Relaxed point defects in ErBO3 (R-3c)

Each is one defect in a periodic cell, named by the atoms that it adds and removes. Nearby atoms may have rearranged, and its site needn't be the most stable one. Unless it was free, the lattice is the bulk crystal's, which may come from another functional.

One interstitial H atom (B16Er16HO48, charge +1), loosely relaxed in r2SCAN:
81
Lattice="-4.9348 -8.5473 0 -9.8696 0 0 -4.9348 -2.8491 -10.9059" pbc="T T T"
Er -9.842 -11.365 -10.868
Er -14.792 -11.349 -10.9
O -16.504 -8.829 -9.571
O -9.069 -6.898 -9.561
O -11.181 -5.815 -9.601
B -9.802 -5.733 -9.606
O -9.185 -4.507 -9.575
B -17.19 -10.005 -9.47
O -13.683 -9.958 -9.51
B -12.304 -9.992 -9.515
O -11.589 -8.809 -9.544
O -14.036 -6.868 -9.519
B -14.762 -5.69 -9.531
O -6.271 -5.731 -9.529
O -14.096 -4.482 -9.518
O -11.629 -2.68 -9.497
O -6.701 -2.652 -9.512
O -8.712 -10.009 -9.268
Er -12.235 -4.48 -8.251
Er -14.77 -8.511 -8.153
Er -7.432 -4.327 -8.197
Er -9.931 -8.378 -8.134
H -13.504 -2.178 -8.002
O -13.497 -2.777 -7.123
B -5.057 -2.818 -6.878
O -15.486 -10.181 -6.818
O -10.598 -10.156 -6.847
O -8.1 -8.353 -6.815
O -13.011 -8.312 -6.765
O -15.917 -7.123 -6.796
B -12.382 -7.091 -6.752
B -7.426 -7.147 -6.808
O -11.003 -7.006 -6.786
O -8.141 -5.964 -6.824
O -13.115 -5.921 -6.787
O -10.615 -4.024 -6.807
O -5.673 -4.012 -6.768
O -8.512 -2.888 -6.827
B -9.891 -2.846 -6.827
Er -17.232 -9.962 -5.427
Er -4.993 -5.69 -5.406
Er -9.854 -5.639 -5.393
Er -7.432 -1.474 -5.433
O -3.842 -4.214 -4.156
O -11.245 -8.566 -4.118
O -6.312 -8.58 -4.106
B -14.799 -8.534 -4.079
B -9.866 -8.542 -4.116
O -14.153 -7.321 -4.053
O -9.188 -7.341 -4.088
O -11.67 -5.472 -4.07
O -6.759 -5.478 -4.063
B -12.332 -4.264 -4.101
O -8.777 -4.205 -4.055
O -11.612 -3.083 -4.103
O -6.671 -3.085 -4.064
O -9.153 -1.164 -4.059
O -4.224 -1.185 -4.127
B -7.398 -4.255 -4.047
Er -12.336 -7.161 -2.736
Er -7.389 -7.17 -2.729
Er -9.87 -2.802 -2.691
Er -4.907 -2.812 -2.712
O -8.111 -8.813 -1.359
O -10.579 -6.887 -1.376
O -8.481 -5.767 -1.381
B -9.857 -5.716 -1.388
B -4.919 -5.707 -1.352
O -10.495 -4.496 -1.367
O -5.581 -4.499 -1.378
O -3.085 -2.656 -1.373
O -8.059 -2.633 -1.352
O -13.023 -8.787 -1.324
O -5.641 -6.886 -1.331
O -13.409 -5.754 -1.319
O -10.935 -1.381 -1.303
B -7.383 -1.43 -1.335
O -6.003 -1.409 -1.34
B -2.446 -1.435 -1.333
Er -7.399 -4.346 -0.059
Er -12.264 -4.315 -0.022

One interstitial H atom (B16Er16HO48, charge -1), loosely relaxed in r2SCAN:
81
Lattice="-4.9348 -8.5473 0 -9.8696 0 0 -4.9348 -2.8491 -10.9059" pbc="T T T"
Er -7.504 -7.069 -10.892
Er -9.855 -2.929 -10.903
Er -12.281 -7.081 -10.847
O -14.098 -4.54 -9.698
O -8.781 -10.058 -9.574
B -17.27 -9.99 -9.578
B -12.349 -9.981 -9.574
O -16.632 -8.768 -9.567
B -14.802 -5.719 -9.597
O -6.312 -5.72 -9.566
O -6.725 -2.628 -9.635
O -13.727 -9.994 -9.544
O -11.653 -8.792 -9.534
O -9.266 -6.96 -9.48
O -14.105 -6.909 -9.527
B -9.887 -5.723 -9.473
O -11.265 -5.634 -9.469
O -9.116 -4.575 -9.548
O -11.61 -2.616 -9.549
Er -14.849 -8.563 -8.198
Er -7.318 -4.229 -8.176
Er -9.857 -8.736 -8.12
Er -12.502 -4.195 -8.149
O -5.419 -4.212 -7.134
O -13.068 -8.317 -6.858
O -10.598 -4.062 -6.88
O -10.703 -10.328 -6.828
O -15.471 -10.22 -6.827
O -8.082 -8.308 -6.81
B -12.325 -7.154 -6.829
O -10.948 -7.239 -6.825
O -15.864 -7.149 -6.777
B -7.374 -7.12 -6.807
O -12.947 -5.925 -6.77
O -8.036 -5.91 -6.823
B -9.88 -2.889 -6.833
O -8.499 -2.917 -6.77
O -13.393 -2.736 -6.772
B -4.954 -2.961 -6.504
Er -9.879 -5.726 -5.557
Er -12.38 -9.927 -5.459
Er -4.913 -5.615 -5.474
Er -12.283 -1.417 -5.428
H -5.072 -3.2 -5.27
O -11.24 -8.561 -4.067
B -14.834 -8.505 -4.096
B -9.858 -8.542 -4.086
O -6.34 -8.435 -4.07
O -14.074 -7.355 -4.13
O -9.18 -7.343 -4.137
O -11.522 -5.492 -4.081
O -6.644 -5.343 -4.062
O -8.839 -4.402 -4.075
O -11.652 -3.099 -4.06
O -9.284 -1.195 -4.112
O -4.212 -1.174 -4.056
B -12.265 -4.334 -4.007
B -7.475 -4.239 -4.038
O -3.751 -4.458 -3.859
O -6.97 -2.968 -3.916
Er -4.975 -2.889 -2.826
Er -12.33 -7.083 -2.733
Er -7.469 -7.04 -2.742
Er -9.826 -2.886 -2.732
O -13.015 -8.785 -1.416
O -8.074 -8.744 -1.395
O -10.524 -6.916 -1.351
O -5.66 -6.886 -1.409
O -3.229 -2.586 -1.4
O -10.983 -1.466 -1.419
O -6.023 -1.467 -1.371
B -7.401 -1.44 -1.372
B -2.493 -1.419 -1.42
O -13.435 -5.766 -1.277
B -9.896 -5.685 -1.324
B -4.941 -5.712 -1.347
O -8.512 -5.624 -1.316
O -10.637 -4.517 -1.343
O -5.598 -4.498 -1.34
O -8.112 -2.621 -1.313
Er -14.826 -8.566 -0.084

One interstitial H atom (B16Er16HO48, charge -3), loosely relaxed in r2SCAN:
81
Lattice="-4.9348 -8.5473 0 -9.8696 0 0 -4.9348 -2.8491 -10.9059" pbc="T T T"
Er -10.028 -11.345 -10.862
Er -17.231 -7.081 -10.893
Er -14.462 -11.298 -10.808
Er -12.4 -7.329 -10.826
O -7.088 -2.811 -9.922
O -11.453 -8.988 -9.756
O -18.534 -9.978 -9.72
B -17.165 -9.975 -9.676
O -16.5 -8.765 -9.637
O -14.106 -4.508 -9.596
O -11.509 -2.601 -9.616
O -9.141 -6.954 -9.537
O -14.152 -6.9 -9.492
O -11.264 -5.876 -9.534
B -9.879 -5.793 -9.509
B -14.819 -5.689 -9.528
O -6.327 -5.654 -9.501
O -9.282 -4.543 -9.448
O -13.72 -9.805 -9.342
B -12.259 -10.074 -9.124
Er -12.266 -4.275 -8.315
Er -9.94 -8.786 -8.198
H -5.071 -2.564 -8.227
Er -14.935 -8.553 -8.056
Er -7.404 -4.044 -8.134
B -4.868 -2.775 -7.001
O -7.946 -8.277 -6.947
B -7.381 -7.017 -6.853
O -12.979 -5.928 -6.893
O -15.655 -10.251 -6.763
O -10.991 -7.254 -6.827
B -12.374 -7.162 -6.824
O -15.869 -6.9 -6.806
O -8.159 -5.881 -6.815
O -10.663 -4.099 -6.789
O -13.356 -3.174 -6.781
O -13.144 -8.292 -6.723
B -10.011 -2.883 -6.696
O -5.836 -3.799 -6.588
O -8.653 -2.911 -6.587
O -9.99 -10.026 -6.318
Er -7.214 -1.494 -5.703
Er -9.934 -5.738 -5.494
Er -4.83 -5.481 -5.519
Er -2.762 -1.473 -5.502
O -6.326 -8.594 -4.24
B -14.809 -8.521 -4.227
O -9.161 -7.377 -4.158
O -14.196 -7.273 -4.164
O -9.105 -1.117 -4.174
O -11.252 -8.548 -4.073
O -11.722 -5.477 -4.075
O -6.645 -5.401 -4.133
O -8.803 -4.391 -4.053
B -7.427 -4.267 -4.084
O -11.58 -3.07 -4.071
B -9.878 -8.555 -4.011
B -12.323 -4.227 -4.022
O -3.84 -4.146 -3.985
O -6.846 -3.02 -3.99
O -4.24 -1.173 -3.822
Er -7.32 -7.128 -2.872
Er -9.722 -2.758 -2.783
Er -12.435 -7.224 -2.725
Er -5.067 -2.82 -2.604
O -8.027 -8.768 -1.547
O -5.53 -6.937 -1.518
O -10.603 -6.913 -1.393
O -8.497 -5.821 -1.407
B -9.887 -5.736 -1.421
B -4.903 -5.711 -1.397
O -13.397 -5.647 -1.391
O -10.498 -4.497 -1.405
O -10.937 -1.478 -1.418
B -2.449 -1.433 -1.446
O -13.105 -8.852 -1.329
O -5.656 -4.56 -1.322
O -7.971 -2.689 -1.305
O -3.192 -2.591 -1.326
B -7.373 -1.434 -1.246
O -5.997 -1.333 -1.208

One interstitial H atom (B16Er16HO48, charge -2, atomic moments summing to 0.6 μB), loosely relaxed in r2SCAN:
81
Lattice="-4.9348 -8.5473 0 -9.8696 0 0 -4.9348 -2.8491 -10.9059" pbc="T T T"
Er -9.94 -11.38 -10.858
Er -14.604 -11.339 -10.874
Er -12.402 -7.276 -10.864
Er -17.22 -7.125 -10.884
O -6.999 -2.792 -9.894
O -8.675 -9.918 -9.716
O -11.511 -8.931 -9.664
B -17.177 -9.971 -9.645
O -16.473 -8.785 -9.592
O -11.258 -5.86 -9.551
O -14.095 -4.528 -9.564
O -11.573 -2.629 -9.609
O -14.157 -6.917 -9.496
O -9.127 -6.935 -9.523
B -9.877 -5.78 -9.522
B -14.818 -5.703 -9.516
O -6.328 -5.662 -9.504
O -9.28 -4.531 -9.471
B -12.328 -10.066 -9.35
O -13.746 -9.867 -9.422
Er -12.258 -4.297 -8.26
H -5.146 -2.507 -8.256
Er -9.883 -8.694 -8.181
Er -14.871 -8.56 -8.05
Er -7.422 -4.124 -8.147
B -4.915 -2.736 -7.039
O -7.978 -8.277 -6.922
O -13.007 -5.955 -6.866
O -15.639 -10.228 -6.763
O -13.025 -8.342 -6.772
B -12.331 -7.156 -6.827
O -10.947 -7.166 -6.844
O -15.862 -6.953 -6.814
B -7.373 -7.037 -6.848
O -8.126 -5.882 -6.816
O -10.625 -4.076 -6.767
O -13.389 -3.101 -6.838
B -9.984 -2.852 -6.716
O -8.615 -2.851 -6.671
O -5.846 -3.797 -6.625
O -10.078 -9.99 -6.351
Er -7.234 -1.518 -5.555
Er -9.902 -5.726 -5.462
Er -4.877 -5.486 -5.527
Er -2.757 -1.482 -5.51
O -6.322 -8.623 -4.217
B -14.81 -8.538 -4.216
O -14.198 -7.29 -4.176
O -9.094 -1.132 -4.157
O -11.25 -8.54 -4.061
O -9.154 -7.377 -4.13
O -11.696 -5.471 -4.074
O -6.668 -5.439 -4.111
O -8.793 -4.345 -4.059
B -7.415 -4.283 -4.052
O -11.603 -3.061 -4.082
B -9.874 -8.553 -4.004
B -12.319 -4.235 -4.045
O -3.836 -4.174 -4.019
O -6.789 -3.056 -3.952
O -4.241 -1.179 -3.841
Er -7.314 -7.164 -2.827
Er -9.779 -2.77 -2.774
Er -12.438 -7.193 -2.74
Er -4.999 -2.85 -2.594
O -8.064 -8.785 -1.495
O -5.53 -6.939 -1.464
O -13.083 -8.842 -1.351
O -10.618 -6.908 -1.396
O -8.497 -5.824 -1.405
B -9.883 -5.74 -1.419
B -4.908 -5.709 -1.378
O -13.401 -5.637 -1.402
O -10.496 -4.499 -1.4
O -10.939 -1.447 -1.4
B -2.451 -1.431 -1.401
O -5.66 -4.557 -1.313
O -8.029 -2.678 -1.312
O -3.162 -2.61 -1.299
B -7.389 -1.448 -1.279
O -6.012 -1.378 -1.239

One interstitial H atom (B16Er16HO48, atomic moments summing to 0.7 μB), loosely relaxed in r2SCAN:
81
Lattice="-4.9348 -8.5473 0 -9.8696 0 0 -4.9348 -2.8491 -10.9059" pbc="T T T"
Er -12.307 -7.108 -10.89
Er -7.451 -7.121 -10.89
Er -9.868 -2.907 -10.889
B -17.277 -9.985 -9.559
B -12.344 -9.986 -9.559
O -8.787 -9.999 -9.578
B -14.81 -5.715 -9.557
O -14.126 -4.517 -9.578
O -6.71 -2.628 -9.578
O -13.724 -10.004 -9.547
O -16.604 -8.781 -9.546
O -11.667 -8.784 -9.541
O -14.109 -6.904 -9.545
O -9.23 -6.932 -9.522
O -11.255 -5.66 -9.52
B -9.876 -5.712 -9.507
O -6.319 -5.724 -9.541
O -9.141 -4.544 -9.523
O -11.64 -2.625 -9.542
Er -14.813 -8.57 -8.21
Er -9.876 -8.623 -8.173
Er -12.394 -4.254 -8.167
Er -7.358 -4.252 -8.168
O -10.67 -10.255 -6.86
O -5.545 -4.133 -6.868
O -13.413 -2.756 -6.857
O -15.475 -10.208 -6.823
O -13.058 -8.312 -6.824
O -8.125 -8.318 -6.802
O -15.905 -7.171 -6.825
O -10.958 -7.167 -6.828
B -12.335 -7.134 -6.824
B -7.416 -7.135 -6.824
O -13.005 -5.928 -6.802
O -8.079 -5.926 -6.829
O -10.587 -4.052 -6.83
B -9.876 -2.873 -6.822
O -8.497 -2.891 -6.798
B -4.943 -2.866 -6.697
Er -9.878 -5.714 -5.494
Er -17.223 -9.954 -5.445
Er -12.398 -9.955 -5.448
Er -14.809 -5.777 -5.448
H -4.957 -2.881 -5.247
B -14.809 -8.562 -4.061
O -11.245 -8.587 -4.08
B -9.867 -8.554 -4.083
O -6.317 -8.494 -4.076
O -14.062 -7.403 -4.077
O -9.202 -7.346 -4.093
O -11.624 -5.477 -4.093
O -6.7 -5.462 -4.084
B -12.34 -4.298 -4.085
O -8.796 -4.318 -4.094
B -7.418 -4.285 -4.086
O -3.851 -4.343 -4.061
O -11.681 -3.087 -4.083
O -6.767 -3.066 -4.06
O -9.241 -1.241 -4.077
O -4.209 -1.184 -4.059
Er -12.3 -7.118 -2.711
Er -7.442 -7.103 -2.711
Er -9.885 -2.912 -2.715
Er -4.943 -2.87 -2.721
O -13.019 -8.784 -1.378
O -8.085 -8.781 -1.356
O -5.641 -6.9 -1.382
O -13.43 -5.725 -1.354
B -4.939 -5.714 -1.368
O -5.617 -4.51 -1.358
O -8.113 -2.628 -1.356
O -3.181 -2.622 -1.357
O -10.964 -1.455 -1.38
O -6.03 -1.46 -1.357
B -7.411 -1.44 -1.369
B -2.472 -1.436 -1.37
O -10.524 -6.934 -1.342
B -9.877 -5.714 -1.33
O -8.497 -5.665 -1.341
O -10.608 -4.543 -1.341
Er -9.878 -0.015 -0.041
